Relaxed structures from a DFT study of interstitial Cu at the 90° Shockley partial in Ge (Fd-3m)

They can include metastable forms and reference structures, such as a clean host or a free molecule. Learned potentials proposed many of the starting structures, and made any amorphous part.

The defect in the dipole's cell (CuGe576, charge -1), relaxed in r2SCAN:
577
Lattice="19.6782 -19.7375 0.0104 21.9969 19.7375 -0.0297 0 0 16.0607" pbc="T T T"
Ge 20.508 -16.859 0.014
Ge 22.788 -16.015 0.013
Ge 22.699 -13.556 0.008
Ge 18.034 -12.761 0.006
Ge 24.978 -12.685 0.006
Ge 11.001 -10.329 0.004
Ge 18.014 -10.292 0.006
Ge 24.958 -10.24 0.004
Ge 20.338 -9.462 0.006
Ge 20.375 -6.999 0.008
Ge 27.292 -6.971 -0.003
Ge 15.731 -6.175 0
Ge 22.699 -6.167 0.006
Ge 29.601 -6.165 0.014
Ge 8.619 -6.147 0.004
Ge 36.391 -3.858 0.007
Ge 15.837 -3.703 0.002
Ge 22.806 -3.708 0.01
Ge 29.68 -3.715 0.043
Ge 3.846 -2.873 0.018
Ge 18.209 -2.891 0.004
Ge 25.132 -2.872 0.008
Ge 38.404 -0.45 -0.013
Ge 18.514 -0.436 0.011
Ge 25.352 -0.414 0.015
Ge 1.164 0.415 0.039
Ge 20.844 0.411 -0.003
Ge 27.679 0.426 0.004
Ge 7.675 2.921 -0.006
Ge 21.136 2.864 0.004
Ge 28.096 2.865 0.005
Ge 14.353 3.018 0.017
Ge 30.505 3.613 0.04
Ge 23.478 3.705 0.005
Ge 16.656 3.759 0.004
Ge 30.604 6.104 0.011
Ge 16.72 6.195 0.004
Ge 23.599 6.166 -0.001
Ge 19.027 6.997 -0.002
Ge 25.938 6.986 0.001
Ge 19.055 9.443 -0.001
Ge 25.978 9.453 -0.006
Ge 14.469 10.252 0.015
Ge 21.356 10.278 -0.009
Ge 28.311 10.272 0.002
Ge 14.453 12.682 0.042
Ge 21.328 12.733 -0.012
Ge 28.293 12.747 -0.01
Ge 16.755 13.461 -0.003
Ge 23.631 13.565 -0.014
Ge 23.542 16.024 -0.015
Ge 18.941 16.82 -0.009
Ge 31.993 -2.954 0.139
Ge 3.522 -0.409 0.085
Ge 7.959 0.452 0.07
Ge 13.923 0.639 0.277
Ge 32.574 -0.603 0.646
Ge 11.604 0.651 1.306
Ge 34.839 -0.659 1.772
Ge 11.039 3.004 1.841
Ge 12.203 -6.095 1.938
Ge 12.241 -3.587 1.872
Ge 8.718 7.078 1.937
Ge 17.033 -16.871 2.009
Ge 19.329 -16.023 2.016
Ge 19.229 -13.566 2.012
Ge 26.128 -13.52 1.998
Ge 14.492 -12.822 2.009
Ge 21.533 -12.735 2.012
Ge 14.497 -10.322 2.004
Ge 21.504 -10.278 2.01
Ge 28.383 -10.237 1.982
Ge 9.838 -9.452 2.015
Ge 16.836 -9.48 2.016
Ge 30.697 -9.482 2
Ge 23.808 -9.437 2.012
Ge 30.7 -7.062 2.006
Ge 16.875 -6.999 2.021
Ge 23.842 -6.985 2.012
Ge 9.85 -6.939 2.005
Ge 19.22 -6.181 2.019
Ge 26.152 -6.162 2.004
Ge 5.048 -3.682 2.031
Ge 19.327 -3.714 2.025
Ge 26.246 -3.709 2.011
Ge 35.265 -3.049 2.01
Ge 21.674 -2.882 2.018
Ge 28.558 -2.901 2.039
Ge 7.37 -2.824 2.041
Ge 14.683 -2.825 1.988
Ge 21.902 -0.423 2.03
Ge 28.779 -0.439 1.984
Ge 17.488 0.413 2.042
Ge 24.238 0.425 2.014
Ge 39.426 0.412 2.004
Ge 4.269 2.889 2.014
Ge 17.711 2.87 2.015
Ge 24.606 2.873 2.02
Ge 34.15 3.488 1.978
Ge 20.03 3.698 2.015
Ge 26.985 3.687 2.033
Ge 6.512 3.774 1.98
Ge 13.267 3.9 1.997
Ge 34.146 6.016 1.979
Ge 20.142 6.154 2.007
Ge 27.098 6.158 2.013
Ge 13.297 6.306 2.008
Ge 29.464 6.942 2.034
Ge 15.609 7.03 2.011
Ge 22.459 6.995 2.006
Ge 29.497 9.439 2.01
Ge 15.618 9.456 2.019
Ge 22.501 9.456 2.003
Ge 17.917 10.257 2.012
Ge 24.82 10.287 2
Ge 17.891 12.693 2.016
Ge 24.804 12.752 1.997
Ge 20.171 13.546 2
Ge 27.123 13.589 1.998
Ge 20.086 15.996 1.996
Ge 22.359 16.844 1.995
Ge 22.064 19.307 2.012
Ge 32.997 -6.291 2.092
Ge 32.993 -3.873 2.138
Ge 15.175 -0.391 2.085
Ge 4.69 0.44 2.091
Ge 31.674 2.748 2.065
Ge 7.101 -0.352 2.197
Ge 31.102 0.329 2.336
Ge 11.744 -0.36 3.607
Ge 35.833 0.332 3.83
Ge 11.141 -2.77 3.908
Ge 38.232 -0.446 3.946
Ge 9.886 3.861 3.863
Ge 9.873 6.285 3.921
Ge 20.51 -16.853 4.027
Ge 22.79 -16.009 4.029
Ge 15.723 -13.598 4.013
Ge 22.691 -13.558 4.021
Ge 18.044 -12.76 4.019
Ge 24.978 -12.724 4.016
Ge 11.006 -10.319 4.018
Ge 18.023 -10.293 4.019
Ge 24.944 -10.279 4.015
Ge 20.345 -9.466 4.019
Ge 27.236 -9.457 3.998
Ge 13.335 -9.444 4.003
Ge 20.382 -7.004 4.02
Ge 27.245 -7.028 4.011
Ge 13.355 -6.937 3.982
Ge 29.555 -6.293 4.01
Ge 22.703 -6.167 4.019
Ge 8.692 -6.061 4.024
Ge 15.716 -6.142 4.027
Ge 29.586 -3.886 4.024
Ge 36.364 -3.795 4.043
Ge 15.791 -3.659 4.036
Ge 22.809 -3.71 4.019
Ge 8.683 -3.538 4.019
Ge 3.819 -2.879 4.029
Ge 18.184 -2.874 4.036
Ge 25.131 -2.879 4.016
Ge 3.499 -0.416 4.042
Ge 25.346 -0.421 4.007
Ge 1.176 0.426 4.023
Ge 27.668 0.382 3.98
Ge 28.145 2.82 4.038
Ge 35.484 2.798 3.964
Ge 14.286 2.907 3.982
Ge 21.14 2.866 4.026
Ge 7.623 3.02 4.015
Ge 16.599 3.702 4.016
Ge 23.48 3.71 4.024
Ge 37.803 3.67 3.98
Ge 16.697 6.153 4.015
Ge 23.606 6.175 4.014
Ge 32.993 6.907 3.997
Ge 19.007 6.97 4.014
Ge 25.946 7.003 4.013
Ge 12.161 7.078 4.014
Ge 19.045 9.418 4.013
Ge 12.158 9.497 4.019
Ge 25.996 9.477 4.006
Ge 14.477 10.236 4.037
Ge 21.343 10.268 4.01
Ge 28.336 10.31 4.005
Ge 21.321 12.724 4.007
Ge 28.343 12.802 3.999
Ge 16.741 13.504 4.025
Ge 23.62 13.557 4.003
Ge 23.526 16.013 4.001
Ge 18.928 16.835 3.998
Ge 31.825 -3.003 4.147
Ge 18.473 -0.418 4.104
Ge 14.034 0.443 4.065
Ge 20.831 0.413 4.067
Ge 30.595 3.574 4.109
Ge 30.631 6.08 4.058
Ge 14.467 12.655 4.065
Ge 8.066 0.634 4.298
Ge 31.245 -0.644 4.648
Ge 10.37 0.644 5.343
Ge 28.947 -0.629 5.781
Ge 34.939 -0.456 5.938
Ge 10.921 2.988 5.871
Ge 17.015 -16.875 6.029
Ge 19.317 -16.034 6.034
Ge 19.222 -13.574 6.032
Ge 26.124 -13.504 6.039
Ge 14.551 -12.755 6.022
Ge 21.528 -12.745 6.032
Ge 14.529 -10.276 6.01
Ge 21.496 -10.287 6.031
Ge 28.389 -10.249 6.002
Ge 9.84 -9.452 6.028
Ge 16.862 -9.457 6.024
Ge 23.8 -9.455 6.024
Ge 30.69 -9.451 6.036
Ge 16.897 -6.987 6.023
Ge 23.827 -7.006 6.028
Ge 30.691 -7.03 6.043
Ge 9.85 -6.945 6.028
Ge 19.24 -6.174 6.027
Ge 26.132 -6.195 6.021
Ge 12.199 -6.1 6.007
Ge 26.199 -3.756 6.027
Ge 5.032 -3.698 6.022
Ge 19.35 -3.712 6.028
Ge 12.228 -3.596 5.984
Ge 28.505 -3.01 6.012
Ge 21.697 -2.877 6.03
Ge 35.19 -2.931 6.014
Ge 7.336 -2.822 6.017
Ge 21.983 -0.425 6.046
Ge 24.319 0.424 6.037
Ge 39.373 0.401 5.959
Ge 4.271 2.903 6.027
Ge 17.688 2.866 6.032
Ge 24.622 2.878 6.026
Ge 34.313 3.647 6.01
Ge 13.229 3.748 6
Ge 20.016 3.691 6.026
Ge 26.994 3.693 6.022
Ge 6.52 3.798 6.043
Ge 20.135 6.148 6.021
Ge 34.228 6.125 6.002
Ge 13.264 6.194 6.008
Ge 27.1 6.164 6.018
Ge 15.578 6.975 6.023
Ge 22.453 6.99 6.017
Ge 29.455 6.974 6.028
Ge 8.733 7.055 5.957
Ge 15.606 9.409 6.033
Ge 22.499 9.45 6.014
Ge 29.494 9.461 6.014
Ge 17.905 10.235 6.018
Ge 24.817 10.28 6.011
Ge 17.889 12.676 6.014
Ge 24.799 12.743 6.006
Ge 20.165 13.551 6.011
Ge 27.114 13.578 6.001
Ge 20.083 16.009 6.007
Ge 22.361 16.852 6.007
Ge 22.062 19.319 5.992
Ge 32.995 -6.268 6.07
Ge 32.966 -3.846 6.115
Ge 14.637 -2.823 6.07
Ge 6.825 -0.382 6.125
Ge 4.527 0.437 6.067
Ge 17.301 0.422 6.109
Ge 31.983 2.793 6.093
Ge 14.881 -0.352 6.21
Ge 32.642 0.378 6.331
Ge 10.239 -0.389 7.619
Ge 10.863 -2.803 7.915
Ge 27.968 0.355 7.898
Ge 9.888 3.848 7.912
Ge 20.504 -16.857 8.046
Ge 22.785 -16.016 8.045
Ge 15.73 -13.582 8.039
Ge 22.696 -13.558 8.041
Ge 18.049 -12.748 8.043
Ge 24.975 -12.688 8.039
Ge 11.011 -10.306 8.039
Ge 18.024 -10.279 8.039
Ge 24.953 -10.245 8.036
Ge 13.349 -9.465 8.021
Ge 20.347 -9.454 8.039
Ge 27.254 -9.423 8.011
Ge 13.384 -6.976 7.999
Ge 20.385 -6.991 8.041
Ge 27.281 -6.982 8.029
Ge 15.739 -6.168 8.033
Ge 22.711 -6.161 8.039
Ge 8.622 -6.145 8.034
Ge 36.348 -3.801 7.997
Ge 8.542 -3.668 8.027
Ge 15.841 -3.697 8.035
Ge 22.821 -3.7 8.042
Ge 3.849 -2.871 8.046
Ge 18.214 -2.887 8.037
Ge 25.155 -2.868 8.036
Ge 18.518 -0.433 8.044
Ge 25.531 -0.423 7.981
Ge 38.346 -0.443 7.995
Ge 36.024 0.346 7.962
Ge 20.852 0.411 8.029
Ge 28.198 2.828 7.985
Ge 35.516 2.792 8.025
Ge 7.674 2.922 8.025
Ge 21.137 2.864 8.031
Ge 14.35 3.018 8.049
Ge 30.61 3.607 8.019
Ge 23.476 3.706 8.025
Ge 37.819 3.686 8.023
Ge 16.651 3.76 8.037
Ge 30.64 6.107 8.012
Ge 16.718 6.194 8.037
Ge 23.597 6.168 8.024
Ge 9.865 6.272 7.967
Ge 33 6.925 8.009
Ge 12.162 7.05 8.011
Ge 19.024 6.994 8.027
Ge 25.934 6.99 8.018
Ge 19.057 9.437 8.024
Ge 12.16 9.474 8.021
Ge 25.978 9.457 8.018
Ge 14.473 10.234 8.035
Ge 21.354 10.28 8.02
Ge 28.306 10.29 8.012
Ge 21.331 12.736 8.016
Ge 28.292 12.759 8.01
Ge 16.739 13.499 8.005
Ge 23.632 13.569 8.015
Ge 23.547 16.027 8.012
Ge 18.918 16.828 8.008
Ge 29.59 -6.182 8.051
Ge 29.639 -3.737 8.053
Ge 3.525 -0.407 8.109
Ge 1.167 0.418 8.058
Ge 7.962 0.453 8.101
Ge 14.459 12.657 8.052
Ge 31.953 -2.986 8.162
Ge 13.917 0.64 8.31
Ge 32.492 -0.614 8.59
Ge 11.602 0.651 9.341
Ge 34.767 -0.652 9.818
Ge 12.242 -3.584 9.905
Ge 11.037 3.004 9.873
Ge 19.231 -13.566 10.05
Ge 26.127 -13.519 10.031
Ge 14.501 -12.812 10.047
Ge 21.535 -12.733 10.047
Ge 14.503 -10.314 10.038
Ge 21.509 -10.275 10.045
Ge 28.381 -10.235 10.017
Ge 16.842 -9.474 10.05
Ge 30.689 -9.471 10.041
Ge 9.841 -9.443 10.047
Ge 23.813 -9.431 10.046
Ge 23.852 -6.979 10.047
Ge 9.852 -6.933 10.038
Ge 26.164 -6.151 10.041
Ge 12.205 -6.091 9.972
Ge 26.266 -3.696 10.047
Ge 35.243 -3.046 10.024
Ge 21.691 -2.878 10.049
Ge 14.684 -2.824 10.019
Ge 21.964 -0.422 10.03
Ge 28.859 -0.431 10.046
Ge 24.334 0.414 9.981
Ge 39.419 0.406 10.004
Ge 4.268 2.889 10.045
Ge 17.711 2.873 10.046
Ge 24.629 2.87 10.016
Ge 34.171 3.511 10.025
Ge 20.03 3.699 10.041
Ge 27.008 3.673 9.996
Ge 6.511 3.775 10.011
Ge 13.266 3.9 10.029
Ge 34.157 6.035 10.018
Ge 20.142 6.155 10.035
Ge 27.106 6.153 10.01
Ge 13.296 6.306 10.041
Ge 15.608 7.031 10.043
Ge 22.459 6.995 10.032
Ge 29.455 6.985 10.007
Ge 8.716 7.079 9.97
Ge 15.617 9.457 10.05
Ge 22.502 9.456 10.03
Ge 29.492 9.469 10.01
Ge 17.916 10.258 10.026
Ge 24.821 10.287 10.026
Ge 17.891 12.693 10.013
Ge 24.804 12.752 10.026
Ge 20.17 13.548 10.021
Ge 27.123 13.588 10.026
Ge 20.082 15.998 10.01
Ge 22.356 16.846 10.014
Ge 22.058 19.309 10.019
Ge 17.036 -16.875 10.055
Ge 19.33 -16.023 10.057
Ge 16.882 -6.993 10.053
Ge 30.691 -7.048 10.054
Ge 33.003 -6.331 10.089
Ge 19.228 -6.176 10.051
Ge 33 -3.933 10.14
Ge 5.048 -3.682 10.06
Ge 19.339 -3.708 10.057
Ge 28.583 -2.884 10.07
Ge 7.37 -2.825 10.071
Ge 15.174 -0.39 10.116
Ge 4.689 0.439 10.12
Ge 17.486 0.416 10.071
Ge 31.694 2.821 10.093
Ge 7.101 -0.352 10.226
Ge 31.16 0.416 10.344
Ge 11.742 -0.359 11.64
Ge 11.139 -2.77 11.939
Ge 35.876 0.275 11.873
Ge 9.885 3.861 11.894
Ge 24.986 -12.709 12.048
Ge 24.96 -10.259 12.048
Ge 13.333 -9.445 12.036
Ge 27.254 -9.422 12.033
Ge 27.283 -6.981 12.049
Ge 13.356 -6.938 12.015
Ge 36.395 -3.837 12.028
Ge 25.361 -0.41 12.024
Ge 38.27 -0.45 11.965
Ge 1.168 0.422 12.042
Ge 27.679 0.43 12
Ge 35.449 2.729 12.016
Ge 14.288 2.907 12.012
Ge 21.151 2.866 12.045
Ge 28.117 2.876 12.039
Ge 7.622 3.02 12.046
Ge 37.771 3.639 12.027
Ge 16.601 3.706 12.048
Ge 23.494 3.702 12.031
Ge 30.501 3.734 12.046
Ge 16.697 6.159 12.048
Ge 23.612 6.169 12.033
Ge 30.597 6.19 12.035
Ge 9.873 6.285 11.953
Ge 32.983 6.909 12.029
Ge 19.008 6.975 12.041
Ge 25.953 6.992 12.024
Ge 12.16 7.079 12.045
Ge 19.043 9.424 12.036
Ge 25.998 9.47 12.027
Ge 21.344 10.267 12.037
Ge 28.337 10.306 12.03
Ge 21.318 12.723 12.033
Ge 28.341 12.799 12.028
Ge 16.754 13.476 12.027
Ge 23.618 13.556 12.031
Ge 23.521 16.012 12.025
Ge 18.943 16.832 12.016
Ge 20.516 -16.853 12.061
Ge 22.794 -16.004 12.062
Ge 15.709 -13.625 12.051
Ge 22.698 -13.551 12.054
Ge 18.032 -12.771 12.056
Ge 11.008 -10.317 12.053
Ge 18.018 -10.302 12.052
Ge 20.342 -9.468 12.052
Ge 20.385 -7.004 12.052
Ge 22.708 -6.163 12.053
Ge 29.591 -6.191 12.06
Ge 8.69 -6.06 12.056
Ge 15.716 -6.143 12.057
Ge 29.672 -3.751 12.069
Ge 15.794 -3.659 12.066
Ge 22.824 -3.705 12.054
Ge 8.681 -3.537 12.051
Ge 31.962 -2.956 12.129
Ge 3.815 -2.883 12.057
Ge 18.187 -2.873 12.063
Ge 25.152 -2.868 12.052
Ge 32.509 -0.553 12.148
Ge 3.493 -0.419 12.066
Ge 18.49 -0.418 12.119
Ge 14.034 0.443 12.095
Ge 20.857 0.411 12.067
Ge 12.159 9.499 12.051
Ge 14.476 10.243 12.067
Ge 14.467 12.662 12.092
Ge 8.062 0.632 12.329
Ge 10.367 0.644 13.374
Ge 30.875 0.455 13.838
Ge 10.922 2.987 13.901
Ge 14.494 -10.331 14.04
Ge 28.395 -10.242 14.031
Ge 12.196 -6.101 14.037
Ge 12.228 -3.597 14.014
Ge 35.311 -3.047 14.049
Ge 7.33 -2.823 14.047
Ge 35.114 -0.632 13.993
Ge 28.664 -0.464 14.041
Ge 24.29 0.427 14.049
Ge 39.396 0.389 13.992
Ge 31.602 2.806 14.042
Ge 34.13 3.438 14.033
Ge 13.231 3.746 14.029
Ge 26.967 3.708 14.048
Ge 34.139 5.987 14.032
Ge 13.267 6.192 14.036
Ge 20.14 6.152 14.049
Ge 27.091 6.175 14.046
Ge 22.462 6.984 14.044
Ge 8.735 7.06 13.987
Ge 22.501 9.445 14.043
Ge 17.907 10.233 14.046
Ge 24.821 10.271 14.039
Ge 17.89 12.671 14.04
Ge 24.796 12.737 14.035
Ge 20.166 13.546 14.041
Ge 27.114 13.567 14.035
Ge 20.084 16.002 14.035
Ge 22.361 16.849 14.037
Ge 22.077 19.317 14.026
Ge 17.014 -16.89 14.061
Ge 19.315 -16.038 14.066
Ge 19.224 -13.577 14.063
Ge 26.127 -13.502 14.069
Ge 14.482 -12.835 14.051
Ge 21.53 -12.74 14.062
Ge 21.503 -10.281 14.061
Ge 9.835 -9.454 14.06
Ge 16.835 -9.489 14.054
Ge 23.809 -9.439 14.055
Ge 30.692 -9.439 14.063
Ge 16.881 -7.01 14.052
Ge 23.844 -6.986 14.06
Ge 30.705 -7.014 14.071
Ge 9.848 -6.947 14.06
Ge 19.227 -6.187 14.056
Ge 26.154 -6.155 14.055
Ge 33.006 -6.247 14.106
Ge 33.026 -3.824 14.143
Ge 5.028 -3.706 14.054
Ge 19.342 -3.722 14.056
Ge 26.252 -3.706 14.067
Ge 21.69 -2.882 14.057
Ge 28.575 -2.918 14.075
Ge 14.637 -2.823 14.099
Ge 21.965 -0.426 14.064
Ge 4.517 0.435 14.097
Ge 17.313 0.422 14.129
Ge 4.274 2.902 14.058
Ge 17.697 2.866 14.059
Ge 24.605 2.88 14.053
Ge 20.027 3.691 14.051
Ge 6.522 3.8 14.073
Ge 15.576 6.985 14.057
Ge 29.445 6.985 14.063
Ge 15.602 9.423 14.069
Ge 29.487 9.465 14.051
Ge 6.817 -0.384 14.156
Ge 14.889 -0.353 14.235
Cu 32.946 -0.124 14.487
Ge 10.237 -0.39 15.649
Ge 10.861 -2.805 15.944
Ge 9.889 3.848 15.941
Ge 13.336 -9.481 16.048
Ge 27.259 -9.415 16.039
Ge 13.378 -6.987 16.026
Ge 36.096 0.317 15.993
Ge 35.474 2.731 16.037
Ge 37.781 3.662 16.036
Ge 9.867 6.271 15.995
Ge 32.971 6.892 16.037
Ge 12.164 7.047 16.036
Ge 12.164 9.47 16.042
Ge 15.712 -13.607 16.061
Ge 8.54 -3.669 16.056
